Relaxed structures: P-6m2 WC(11-20) on R-3c CaCO3(0001)

3 cells of WC(11-20) on 2 of CaCO3(0001), with [1-100] along [11-20]; the film is strained by +2.0% and −0.5% in the plane and −0.4% along its normal. The learned potential PET-MAD placed the film on the substrate, for up to three pairs of terminations. DFT then relaxed up to 6 Å on each side of the interface, with the rest of the substrate held and the rest of the film rigid, and the same atoms of each slab alone.

The interface (38 C, 14 Ca, 42 O and 24 W atoms), relaxed in r2SCAN+rVV10:
118
Lattice="-2.5032 4.3357 0 -7.5096 -4.3357 0 0 0 44.8" pbc="T T F"
O -6.296 1.671 6.988
O -7.723 -0.042 7.101
C -7.487 1.228 7.084
O -5.986 -2.305 7.274
Ca -5.353 -0.203 8.045
Ca -7.192 -4.101 8.301
O -1.798 -0.315 9.247
C -2.506 -1.393 9.408
O -4.446 1.788 9.425
O -8.847 -1.484 9.574
O -3.778 -1.274 9.588
C -7.573 -1.455 9.769
O -6.941 -0.341 9.777
O -6.945 -2.558 9.934
Ca -2.572 1.363 10.902
Ca -4.93 -2.81 11.047
O -5.652 -1.118 12.409
O -8.722 0 12.409
C -5.006 0 12.409
O -3.716 0 12.409
C 0 0 12.409
O -5.652 1.118 12.409
O -0.645 1.118 12.409
O -3.149 3.218 12.409
Ca -7.51 -1.445 13.807
Ca -2.503 -1.445 13.807
O -6.297 -2.89 15.206
C -5.006 -2.89 15.206
O -4.361 -1.773 15.206
O -6.864 0.327 15.206
O -1.858 0.327 15.206
O -3.794 1.445 15.206
C -2.503 1.445 15.206
O -1.858 2.563 15.206
Ca -5.006 0 16.604
Ca 0 0 16.604
O -8.155 -2.563 18.003
C -7.51 -1.445 18.003
O -6.219 -1.445 18.003
C -2.503 -1.445 18.003
O -8.155 -0.327 18.003
O -3.149 -0.327 18.003
O -5.652 1.773 18.003
O -3.716 2.89 18.003
Ca -5.006 -2.89 19.401
Ca -2.503 1.445 19.401
O -4.332 -1.06 20.634
O -6.944 -3.185 20.758
O -9.261 -1.07 20.787
O -1.278 -0.122 20.799
C -4.96 0.048 20.775
O -6.242 0.071 20.77
C -2.493 4.315 20.786
O -4.292 1.134 20.936
Ca -2.688 -1.474 22.224
Ca -7.312 -1.423 22.235
O -1.43 1.612 23.202
O -4.983 -1.822 23.257
O -8.324 0.433 23.436
C -7.322 1.242 23.433
O -6.118 0.8 23.54
C -2.623 1.473 23.62
O -3.432 2.462 23.687
O -2.975 0.283 24.017
Ca -0.369 0.175 24.651
O -7.06 -1.928 24.978
Ca -4.907 -0.384 25.165
C -7.675 -1.09 25.675
O -8.928 -1.198 25.976
O -7.024 -0.044 26.085
W -9.747 -0.44 27.819
W -7.145 1.071 27.808
C -6.677 -2.795 27.909
C -4.209 -1.266 27.859
C -1.676 0.163 27.88
W -4.719 2.51 27.862
W -8.417 -2.628 29.189
W -5.922 -1.188 29.191
C -7.989 -0.472 29.183
W -3.43 0.282 29.152
C -5.526 0.988 29.206
C -2.994 2.439 29.202
C -6.755 -2.624 30.642
C -4.259 -1.165 30.643
C -1.762 0.274 30.641
W -9.673 -0.457 30.651
W -7.177 0.987 30.653
W -4.679 2.447 30.656
W -8.43 -2.621 32.086
W -5.925 -1.173 32.087
C -8.008 -0.459 32.1
W -3.425 0.276 32.085
C -5.507 0.994 32.099
C -3.005 2.437 32.097
C -6.764 -2.618 33.536
C -4.261 -1.173 33.536
W -9.679 -0.452 33.542
C -1.757 0.272 33.536
W -7.176 0.993 33.542
W -4.673 2.438 33.542
W -8.424 -2.63 34.978
W -5.92 -1.185 34.978
C -8.015 -0.452 34.98
W -3.417 0.261 34.978
C -5.512 0.993 34.98
C -3.009 2.438 34.98
C -6.756 -2.632 36.442
C -4.253 -1.187 36.442
C -1.75 0.259 36.442
W -9.678 -0.456 36.475
W -7.175 0.989 36.475
W -4.672 2.434 36.475
C -7.949 -0.565 37.735
C -5.446 0.88 37.735
C -2.943 2.326 37.735
W -8.479 -2.538 37.755
W -5.976 -1.093 37.755
W -3.472 0.352 37.755

The slab of R-3c CaCO3(0001) alone (14 C, 14 Ca and 42 O atoms), relaxed in r2SCAN+rVV10:
70
Lattice="-2.5032 4.3357 0 -7.5096 -4.3357 0 0 0 33.6" pbc="T T F"
O -6.296 1.671 7.198
O -7.723 -0.042 7.311
C -7.487 1.228 7.295
O -5.986 -2.305 7.484
Ca -5.353 -0.203 8.255
Ca -7.192 -4.101 8.511
O -1.798 -0.315 9.457
C -2.506 -1.393 9.619
O -4.446 1.788 9.635
O -8.847 -1.484 9.784
O -3.778 -1.274 9.798
C -7.573 -1.455 9.979
O -6.941 -0.341 9.988
O -6.945 -2.558 10.144
Ca -2.572 1.363 11.112
Ca -4.93 -2.81 11.258
O -5.652 -1.118 12.619
O -8.722 0 12.619
C -5.006 0 12.619
O -3.716 0 12.619
C 0 0 12.619
O -5.652 1.118 12.619
O -0.645 1.118 12.619
O -3.149 3.218 12.619
Ca -7.51 -1.445 14.018
Ca -2.503 -1.445 14.018
O -6.297 -2.89 15.416
C -5.006 -2.89 15.416
O -4.361 -1.773 15.416
O -6.864 0.327 15.416
O -1.858 0.327 15.416
O -3.794 1.445 15.416
C -2.503 1.445 15.416
O -1.858 2.563 15.416
Ca -5.006 0 16.814
Ca 0 0 16.814
O -8.155 -2.563 18.213
C -7.51 -1.445 18.213
O -6.219 -1.445 18.213
C -2.503 -1.445 18.213
O -8.155 -0.327 18.213
O -3.149 -0.327 18.213
O -5.652 1.773 18.213
O -3.716 2.89 18.213
Ca -5.006 -2.89 19.611
Ca -2.503 1.445 19.611
O -6.89 -3.223 20.9
O -4.264 -1.068 21
O -6.247 -0.029 21.014
O -1.308 0.018 21.006
C -0.026 0.007 20.951
O -1.896 3.225 20.955
C -4.958 0.015 21.065
O -4.347 1.151 21.174
Ca -7.61 -1.539 22.311
Ca -2.413 -1.321 22.56
O -5.596 -1.766 23.437
O -8.096 0.35 23.57
C -7.468 1.467 23.613
O -1.231 1.234 23.764
O -6.204 1.505 23.861
C -2.49 1.393 24.003
O -3.021 2.565 23.991
O -3.22 0.34 24.214
Ca -5.338 -0.238 25.093
Ca -9.649 0.157 25.343
O -6.497 -2.069 26.104
O -7.354 -0.028 26.249
C -7.535 -1.31 26.277
O -8.71 -1.795 26.372

The strained slab of P-6m2 WC(11-20) alone (24 C and 24 W atoms), relaxed in r2SCAN+rVV10:
48
Lattice="-2.5032 4.3357 0 -7.5096 -4.3357 0 0 0 23.04" pbc="T T F"
C -6.694 -2.834 6.607
C -4.191 -1.389 6.607
W -9.729 -0.467 6.566
C -1.687 0.057 6.607
W -7.226 0.978 6.566
W -4.723 2.423 6.566
W -8.431 -2.715 7.888
W -5.928 -1.27 7.888
C -8.006 -0.561 7.895
W -3.424 0.175 7.888
C -5.502 0.884 7.895
C -2.999 2.329 7.895
C -6.763 -2.713 9.357
C -4.26 -1.268 9.357
W -9.681 -0.55 9.362
C -1.757 0.177 9.357
W -7.178 0.895 9.362
W -4.674 2.34 9.362
W -8.434 -2.711 10.796
W -5.93 -1.266 10.796
C -8.014 -0.546 10.808
W -3.427 0.179 10.796
C -5.511 0.899 10.808
C -3.008 2.344 10.808
C -6.767 -2.711 12.246
C -4.264 -1.265 12.246
C -1.761 0.18 12.246
W -9.683 -0.544 12.252
W -7.18 0.901 12.252
W -4.676 2.346 12.252
W -8.427 -2.722 13.687
W -5.924 -1.277 13.687
C -8.018 -0.544 13.69
W -3.421 0.168 13.687
C -5.515 0.901 13.69
C -3.012 2.346 13.69
C -6.76 -2.724 15.152
C -4.257 -1.279 15.152
W -9.682 -0.549 15.185
C -1.754 0.166 15.152
W -7.178 0.897 15.185
W -4.675 2.342 15.185
C -7.953 -0.657 16.445
C -5.45 0.788 16.445
C -2.946 2.233 16.445
W -8.482 -2.631 16.465
W -5.979 -1.185 16.465
W -3.476 0.26 16.465

The interface (38 C, 14 Ca, 42 O and 24 W atoms), relaxed in r2SCAN+rVV10:
118
Lattice="-2.5032 4.3357 0 -7.5096 -4.3357 0 0 0 43.2" pbc="T T F"
Ca -2.512 -1.34 6.63
O -5.981 0.97 6.668
O -4.885 -1.711 6.99
O -1.287 1.026 7.144
C -7.143 1.368 7.114
C -2.485 1.446 7.223
O -2.8 2.697 7.206
O -3.463 0.592 7.258
O -7.886 0.553 7.726
Ca -5.26 -0.138 8.589
Ca -9.863 0.068 8.66
O -3.79 -1.524 9.872
O -4.357 1.72 9.943
C -5.002 2.836 9.942
O -1.869 -0.382 9.994
O -8.803 -1.453 10.095
O -6.903 -2.595 10.167
C -7.525 -1.472 10.178
O -6.85 -0.388 10.265
Ca -5.006 -2.89 11.453
Ca -2.503 1.445 11.453
O -5.652 -1.118 12.852
O -8.722 0 12.852
C -5.006 0 12.852
O -3.716 0 12.852
C 0 0 12.852
O -5.652 1.118 12.852
O -0.645 1.118 12.852
O -3.149 3.218 12.852
Ca -7.51 -1.445 14.25
Ca -2.503 -1.445 14.25
O -6.297 -2.89 15.649
C -5.006 -2.89 15.649
O -4.361 -1.773 15.649
O -6.864 0.327 15.649
O -1.858 0.327 15.649
O -3.794 1.445 15.649
C -2.503 1.445 15.649
O -1.858 2.563 15.649
Ca -5.006 0 17.047
Ca 0 0 17.047
O -8.155 -2.563 18.446
C -7.51 -1.445 18.446
O -6.219 -1.445 18.446
C -2.503 -1.445 18.446
O -8.155 -0.327 18.446
O -3.149 -0.327 18.446
O -5.652 1.773 18.446
O -3.716 2.89 18.446
Ca -2.582 1.421 19.81
Ca -7.418 1.463 19.906
O -6.817 -3.355 21.109
O -4.568 1.209 21.112
O -1.333 0.082 21.182
C -2.559 4.289 21.206
O -4.264 -1.007 21.252
C -5.037 0.017 21.258
O -6.319 -0.128 21.391
O -2.059 3.107 21.361
Ca -7.651 -1.694 22.573
Ca -4.772 2.947 22.718
O -5.678 -2.389 23.504
O -3.415 0.478 23.628
O -1.361 1.274 23.883
C -7.327 1.186 24.01
C -2.597 1.399 24.029
O -7.56 -0.05 24.309
O -6.13 1.671 24.278
O -3.14 2.5 24.517
Ca -5.091 -0.499 24.785
W -3.413 3.176 26.577
C -7.867 -3.53 26.748
C -5.433 -2.023 26.714
C -2.881 -0.541 26.682
W -8.38 0.31 26.653
W -5.922 1.785 26.709
W -7.132 -1.929 28.002
C -9.224 -1.2 27.99
W -4.631 -0.448 28.007
C -6.718 0.263 28.039
W -2.111 0.968 27.993
C -4.204 1.733 28.014
C -7.967 -3.357 29.467
C -5.467 -1.903 29.474
C -2.959 -0.452 29.469
W -8.383 0.258 29.476
W -5.881 1.71 29.493
W -3.375 3.151 29.472
W -7.133 -1.905 30.915
C -9.216 -1.188 30.922
W -4.629 -0.458 30.916
C -6.716 0.257 30.927
W -2.127 0.985 30.913
C -4.206 1.707 30.925
C -7.97 -3.35 32.364
C -5.466 -1.904 32.364
C -2.963 -0.459 32.364
W -8.382 0.262 32.37
W -5.879 1.707 32.37
W -3.376 3.152 32.37
W -7.126 -1.916 33.805
C -9.221 -1.183 33.808
W -4.623 -0.471 33.805
C -6.718 0.262 33.808
W -2.12 0.974 33.805
C -4.215 1.707 33.808
C -7.962 -3.363 35.27
C -5.459 -1.918 35.27
C -2.956 -0.473 35.27
W -8.381 0.258 35.303
W -5.878 1.703 35.303
W -3.374 3.148 35.303
W -7.182 -1.824 36.583
C -9.155 -1.296 36.563
W -4.678 -0.379 36.583
C -6.652 0.149 36.563
W -2.175 1.066 36.583
C -4.149 1.594 36.563

The slab of R-3c CaCO3(0001) alone (14 C, 14 Ca and 42 O atoms), relaxed in r2SCAN+rVV10:
70
Lattice="-2.5032 4.3357 0 -7.5096 -4.3357 0 0 0 33.6" pbc="T T F"
Ca -2.512 -1.34 7.235
O -5.981 0.97 7.274
O -4.885 -1.711 7.595
C -7.143 1.368 7.72
O -1.287 1.026 7.75
C -2.485 1.446 7.829
O -2.8 2.697 7.812
O -3.463 0.592 7.864
O -7.886 0.553 8.332
Ca -5.26 -0.138 9.194
Ca -9.863 0.068 9.266
O -3.79 -1.524 10.477
O -4.357 1.72 10.548
C -5.002 2.836 10.548
O -1.869 -0.382 10.6
O -8.803 -1.453 10.7
O -6.903 -2.595 10.773
C -7.525 -1.472 10.783
O -6.85 -0.388 10.87
Ca -5.006 -2.89 12.059
Ca -2.503 1.445 12.059
O -5.652 -1.118 13.457
O -8.722 0 13.457
C -5.006 0 13.457
O -3.716 0 13.457
C 0 0 13.457
O -5.652 1.118 13.457
O -0.645 1.118 13.457
O -3.149 3.218 13.457
Ca -7.51 -1.445 14.856
Ca -2.503 -1.445 14.856
O -6.297 -2.89 16.254
C -5.006 -2.89 16.254
O -4.361 -1.773 16.254
O -6.864 0.327 16.254
O -1.858 0.327 16.254
O -3.794 1.445 16.254
C -2.503 1.445 16.254
O -1.858 2.563 16.254
Ca -5.006 0 17.653
Ca 0 0 17.653
O -8.155 -2.563 19.051
C -7.51 -1.445 19.051
O -6.219 -1.445 19.051
C -2.503 -1.445 19.051
O -8.155 -0.327 19.051
O -3.149 -0.327 19.051
O -5.652 1.773 19.051
O -3.716 2.89 19.051
Ca -2.541 1.466 20.415
Ca -7.468 1.423 20.509
O -1.239 -0.009 21.592
O -9.346 -1.102 21.816
C -9.979 0.016 21.75
O -6.853 -3.207 21.87
O -4.287 -1.156 21.925
O -6.265 -0.115 21.929
C -4.984 -0.07 21.922
O -4.369 1.07 21.909
Ca -2.273 -1.311 23.155
Ca -7.679 -1.564 23.351
O -1.916 1.26 24.133
C -3.047 0.966 24.629
O -7.43 0.338 24.71
O -3.371 -0.282 24.825
O -6.054 -2.062 24.893
O -3.956 1.831 24.934
C -5.16 -2.883 25.319
Ca -5.394 -0.027 25.824
O -4.458 -2.573 26.348
